Relaxed surfaces of CoTi2O5 (Cmcm)

Miller indices refer to the conventional cell with roughly a = 3.7 Å, b = 9.7 Å, c = 10.1 Å. A slab's termination, or an adsorbate's site, needn't be the most stable one. Unless it was free, the lattice is the bulk crystal's, which may come from another functional.

A (023) slab (12 Co, 60 O and 24 Ti atoms), relaxed in r2SCAN+U:
96
Lattice="7.4494 0 0 1.8626 17.7863 0 0 0 22.6164" pbc="T T F"
O 1.864 6.658 7.339
O 5.589 6.67 7.344
O 3.742 0.932 7.784
O 7.437 0.928 7.781
O 1.863 3.603 7.908
O 5.591 3.602 7.887
Co 3.762 2.89 8.138
Co 7.417 2.886 8.137
O 3.725 8.879 8.068
O 7.447 8.879 8.068
O 1.863 14.848 8.185
O 5.588 14.846 8.185
Ti 1.862 8.193 8.322
Ti 5.586 8.212 8.334
O 3.727 16.606 8.524
O 7.45 16.601 8.532
Ti 1.863 17.2 8.537
Ti 5.59 17.203 8.537
Ti 1.865 5.297 8.609
Ti 5.591 5.335 8.619
Ti 3.726 14.53 8.689
Ti 7.449 14.528 8.69
Co 3.724 10.688 8.994
Co 7.447 10.688 8.994
O 3.737 5.068 9.07
O 7.443 5.072 9.073
O 3.724 12.725 9.102
O 7.448 12.725 9.103
O 1.861 10.116 9.56
O 5.585 10.107 9.561
O 1.863 7.183 9.751
O 5.587 7.174 9.752
O 3.698 2.588 10.142
O 7.467 2.589 10.141
O 1.866 17.496 10.411
O 5.589 17.496 10.412
O 3.724 14.796 10.515
O 7.449 14.795 10.517
O 1.866 4.743 10.774
O 5.59 4.734 10.784
Ti 3.729 4.275 11.014
Ti 7.457 4.276 11.013
Co 3.727 16.784 10.972
Co 7.452 16.785 10.972
Ti 3.722 13.034 11.183
Ti 7.447 13.034 11.184
O 3.723 10.951 11.262
O 7.446 10.95 11.263
O 1.86 12.583 11.335
O 5.584 12.584 11.335
Ti 1.86 10.501 11.412
Ti 5.584 10.501 11.42
Ti 3.726 1.466 11.616
Ti 7.454 1.466 11.616
Co 5.585 6.747 11.648
Co 1.86 6.753 11.642
O 5.589 1.017 11.843
O 1.864 1.01 11.852
O 1.857 8.742 12.092
O 5.582 8.739 12.091
O 3.72 6.046 12.213
O 7.449 6.046 12.213
O 3.749 3.164 12.492
O 7.472 3.165 12.491
O 3.721 16.348 12.862
O 7.445 16.351 12.862
O 3.721 13.42 13.04
O 7.446 13.42 13.041
O 3.721 0.667 13.542
O 7.444 0.666 13.542
O 1.858 10.816 13.5
O 5.582 10.815 13.494
Co 1.859 12.851 13.606
Co 5.583 12.851 13.605
Ti 1.857 9.017 13.917
Ti 5.581 9.012 13.916
Ti 1.859 0.431 14.009
Ti 5.584 0.43 14.01
Ti 3.716 6.351 14.084
Ti 7.443 6.352 14.083
O 1.856 6.945 14.094
O 5.58 6.943 14.089
Ti 3.72 15.327 14.285
Ti 7.444 15.327 14.284
O 3.72 8.698 14.423
O 7.442 8.698 14.423
Co 3.675 2.89 14.491
Co 7.399 2.89 14.491
O 1.858 14.649 14.544
O 5.583 14.649 14.544
O 1.86 2.129 14.742
O 5.585 2.128 14.743
O 3.703 4.839 14.848
O 7.429 4.839 14.847
O 3.72 16.861 15.275
O 7.445 16.861 15.276

A (023) slab with H added as an adsorbate (12 Co, 1 H, 60 O and 24 Ti atoms, net moment 1 μB), relaxed in r2SCAN+U with the first 32 atoms held:
97
Lattice="7.4494 0 0 1.8626 17.7863 0 0 0 22.6164" pbc="T T F"
O 1.86 6.672 6.093
O 5.584 6.673 6.094
O 3.723 0.872 6.506
O 7.446 0.872 6.504
O 1.86 3.644 6.607
O 5.585 3.644 6.607
O 3.722 8.887 6.815
O 7.448 8.887 6.815
Co 3.723 2.817 6.888
Co 7.448 2.816 6.888
O 1.86 14.842 6.938
O 5.585 14.841 6.939
Ti 1.86 8.208 7.078
Ti 5.585 8.209 7.078
O 3.722 16.578 7.292
O 7.447 16.579 7.299
Ti 1.86 17.157 7.295
Ti 5.584 17.157 7.295
Ti 1.86 5.32 7.361
Ti 5.585 5.319 7.361
Ti 3.72 14.509 7.444
Ti 7.445 14.508 7.445
Co 3.723 10.686 7.744
Co 7.447 10.686 7.745
O 3.722 5.112 7.859
O 7.448 5.114 7.861
O 3.723 12.714 7.85
O 7.447 12.713 7.851
O 1.86 10.123 8.314
O 5.585 10.122 8.313
O 1.861 7.2 8.507
O 5.585 7.199 8.506
O 3.721 2.589 8.876
O 7.45 2.611 8.889
O 1.862 17.491 9.158
O 5.583 17.483 9.16
O 3.721 14.782 9.268
O 7.448 14.781 9.269
O 1.86 4.739 9.539
O 5.583 4.745 9.538
Ti 3.722 4.289 9.745
Co 3.72 16.771 9.716
Co 7.449 16.771 9.714
Ti 7.446 4.318 9.768
Ti 3.724 13.025 9.946
Ti 7.448 13.023 9.94
O 7.448 10.94 10.006
O 3.724 10.954 10.026
O 1.86 12.584 10.084
O 5.587 12.583 10.085
Ti 1.862 10.496 10.173
Ti 5.586 10.495 10.171
Ti 3.722 1.46 10.362
Ti 7.445 1.473 10.362
Co 1.864 6.762 10.389
Co 5.575 6.765 10.397
O 1.858 1.014 10.583
O 5.586 1.01 10.577
O 1.921 8.744 10.866
O 5.529 8.744 10.866
O 3.717 6.025 10.97
O 7.451 6.09 10.978
O 3.729 3.148 11.233
O 7.43 3.17 11.25
O 3.724 16.335 11.606
O 7.447 16.341 11.606
O 3.724 13.416 11.798
O 7.448 13.432 11.789
O 1.814 10.843 12.238
O 5.64 10.841 12.239
O 3.724 0.638 12.266
O 7.446 0.633 12.255
Co 1.855 12.851 12.357
Co 5.592 12.851 12.358
Ti 1.91 9.046 12.691
Ti 5.544 9.05 12.692
Ti 1.857 0.402 12.752
Ti 5.588 0.404 12.751
Ti 7.456 6.57 12.849
Ti 3.719 6.288 12.851
O 5.491 6.978 12.947
O 1.98 7.028 12.963
Ti 3.724 15.309 13.027
Ti 7.449 15.312 13.025
Co 3.722 2.844 13.219
Co 7.443 2.87 13.223
O 7.444 8.647 13.162
O 3.734 8.935 13.234
O 1.86 14.644 13.295
O 5.586 14.645 13.297
O 1.853 2.071 13.527
O 5.596 2.085 13.519
O 3.622 4.769 13.632
O 7.803 4.824 13.75
H 1.29 4.783 14.002
O 3.721 16.841 14.02
O 7.451 16.846 14.019

A (023) slab with H added as an adsorbate (12 Co, 1 H, 60 O and 24 Ti atoms, net moment 1 μB), relaxed in r2SCAN+U with the first 32 atoms held:
97
Lattice="7.4494 0 0 1.8626 17.7863 0 0 0 22.6164" pbc="T T F"
O 1.86 6.672 6.093
O 5.584 6.673 6.094
O 3.723 0.872 6.506
O 7.446 0.872 6.504
O 1.86 3.644 6.607
O 5.585 3.644 6.607
O 3.722 8.887 6.815
O 7.448 8.887 6.815
Co 3.723 2.817 6.888
Co 7.448 2.816 6.888
O 1.86 14.842 6.938
O 5.585 14.841 6.939
Ti 1.86 8.208 7.078
Ti 5.585 8.209 7.078
O 3.722 16.578 7.292
O 7.447 16.579 7.299
Ti 1.86 17.157 7.295
Ti 5.584 17.157 7.295
Ti 1.86 5.32 7.361
Ti 5.585 5.319 7.361
Ti 3.72 14.509 7.444
Ti 7.445 14.508 7.445
Co 3.723 10.686 7.744
Co 7.447 10.686 7.745
O 3.722 5.112 7.859
O 7.448 5.114 7.861
O 3.723 12.714 7.85
O 7.447 12.713 7.851
O 1.86 10.123 8.314
O 5.585 10.122 8.313
O 1.861 7.2 8.507
O 5.585 7.199 8.506
O 3.724 2.596 8.882
O 7.445 2.597 8.882
O 1.858 17.495 9.162
O 5.58 17.489 9.161
O 3.728 14.783 9.265
O 7.438 14.78 9.267
O 1.857 4.736 9.538
O 5.591 4.752 9.559
Ti 7.452 4.28 9.731
Co 3.72 16.765 9.712
Co 7.443 16.763 9.711
Ti 3.717 4.295 9.751
Ti 3.714 13.013 9.943
Ti 7.454 13.011 9.945
O 7.441 10.948 10.026
O 3.729 10.958 10.019
O 1.86 12.614 10.091
O 5.585 12.575 10.114
Ti 1.861 10.45 10.206
Ti 5.582 10.489 10.163
Ti 3.716 1.462 10.367
Ti 7.439 1.454 10.375
Co 1.898 6.827 10.39
Co 5.562 6.761 10.398
O 1.852 1.02 10.582
O 5.58 1.014 10.579
O 5.542 8.733 10.844
O 1.889 8.762 10.846
O 3.698 6.036 10.975
O 7.49 6.126 10.97
O 3.72 3.157 11.241
O 7.43 3.172 11.241
O 3.708 16.354 11.607
O 7.449 16.355 11.608
O 3.728 13.442 11.8
O 7.442 13.441 11.801
O 1.874 10.862 12.246
O 3.715 0.635 12.261
O 7.438 0.66 12.269
O 5.591 10.798 12.299
Co 5.585 12.841 12.354
Co 1.86 12.854 12.351
Ti 5.57 9.008 12.678
Ti 1.86 0.406 12.761
Ti 5.568 0.406 12.759
Ti 3.714 6.358 12.846
Ti 7.467 6.518 12.766
O 5.609 6.72 12.782
Ti 1.914 9.067 12.8
O 1.875 6.966 12.901
Ti 3.719 15.308 13.016
Ti 7.444 15.309 13.018
Co 7.429 2.834 13.201
Co 3.708 2.92 13.23
O 7.354 8.499 13.177
O 3.862 8.54 13.272
O 1.858 14.659 13.297
O 5.583 14.653 13.295
O 1.852 2.095 13.525
O 5.568 2.105 13.516
O 3.564 4.861 13.674
O 7.75 4.864 13.722
H 1.222 4.831 14.036
O 3.722 16.85 14.019
O 7.437 16.854 14.018

A (023) slab with H added as an adsorbate (12 Co, 1 H, 60 O and 24 Ti atoms, net moment 1 μB), relaxed in r2SCAN+U with the first 32 atoms held:
97
Lattice="7.4494 0 0 1.8626 17.7863 0 0 0 22.6164" pbc="T T F"
O 1.86 6.672 6.093
O 5.584 6.673 6.094
O 3.723 0.872 6.506
O 7.446 0.872 6.504
O 1.86 3.644 6.607
O 5.585 3.644 6.607
O 3.722 8.887 6.815
O 7.448 8.887 6.815
Co 3.723 2.817 6.888
Co 7.448 2.816 6.888
O 1.86 14.842 6.938
O 5.585 14.841 6.939
Ti 1.86 8.208 7.078
Ti 5.585 8.209 7.078
O 3.722 16.578 7.292
O 7.447 16.579 7.299
Ti 1.86 17.157 7.295
Ti 5.584 17.157 7.295
Ti 1.86 5.32 7.361
Ti 5.585 5.319 7.361
Ti 3.72 14.509 7.444
Ti 7.445 14.508 7.445
Co 3.723 10.686 7.744
Co 7.447 10.686 7.745
O 3.722 5.112 7.859
O 7.448 5.114 7.861
O 3.723 12.714 7.85
O 7.447 12.713 7.851
O 1.86 10.123 8.314
O 5.585 10.122 8.313
O 1.861 7.2 8.507
O 5.585 7.199 8.506
O 3.73 2.589 8.885
O 7.439 2.589 8.884
O 1.854 17.49 9.165
O 5.59 17.49 9.165
O 3.722 14.785 9.26
O 7.443 14.787 9.262
O 1.86 4.738 9.532
O 5.585 4.719 9.53
Ti 3.722 4.325 9.747
Ti 7.448 4.325 9.747
Co 3.722 16.756 9.664
Co 7.446 16.756 9.702
Ti 3.725 12.991 9.925
Ti 7.441 13.002 9.942
O 3.675 11.005 10.006
O 7.489 11.005 10.01
O 1.86 12.655 10.149
Ti 1.855 10.506 10.167
Ti 5.58 10.488 10.235
O 5.581 12.626 10.157
Ti 3.723 1.477 10.352
Ti 7.445 1.477 10.35
Co 1.86 6.778 10.406
Co 5.585 6.786 10.397
O 1.859 0.988 10.574
O 5.584 1.017 10.625
O 1.861 8.748 10.857
O 5.584 8.703 10.949
O 3.74 6.027 10.961
O 7.429 6.027 10.961
O 3.687 3.158 11.239
O 7.482 3.158 11.238
O 3.723 16.337 11.592
O 7.446 16.355 11.608
O 3.725 13.449 11.837
O 7.443 13.448 11.838
O 3.69 0.667 12.314
O 7.479 0.669 12.316
O 1.858 10.8 12.323
O 5.584 10.793 12.412
Co 1.852 12.813 12.36
Co 5.591 12.803 12.379
Ti 1.86 0.227 12.641
Ti 1.86 9.004 12.686
Ti 5.584 9 12.739
Ti 5.584 0.394 12.755
Ti 3.726 6.379 12.833
Ti 7.443 6.378 12.833
O 1.86 6.896 12.763
O 5.585 6.905 12.88
Ti 3.723 15.204 12.988
Ti 7.446 15.285 13.002
Co 3.805 2.977 13.206
Co 7.362 2.976 13.205
O 3.692 8.602 13.227
O 7.477 8.602 13.227
O 1.871 14.649 13.309
O 5.572 14.648 13.313
O 5.584 2.093 13.523
O 7.448 4.871 13.649
O 1.86 2.144 13.693
O 3.721 4.873 13.65
O 3.722 16.809 13.975
O 7.447 16.838 14.011
H 1.859 1.998 14.648
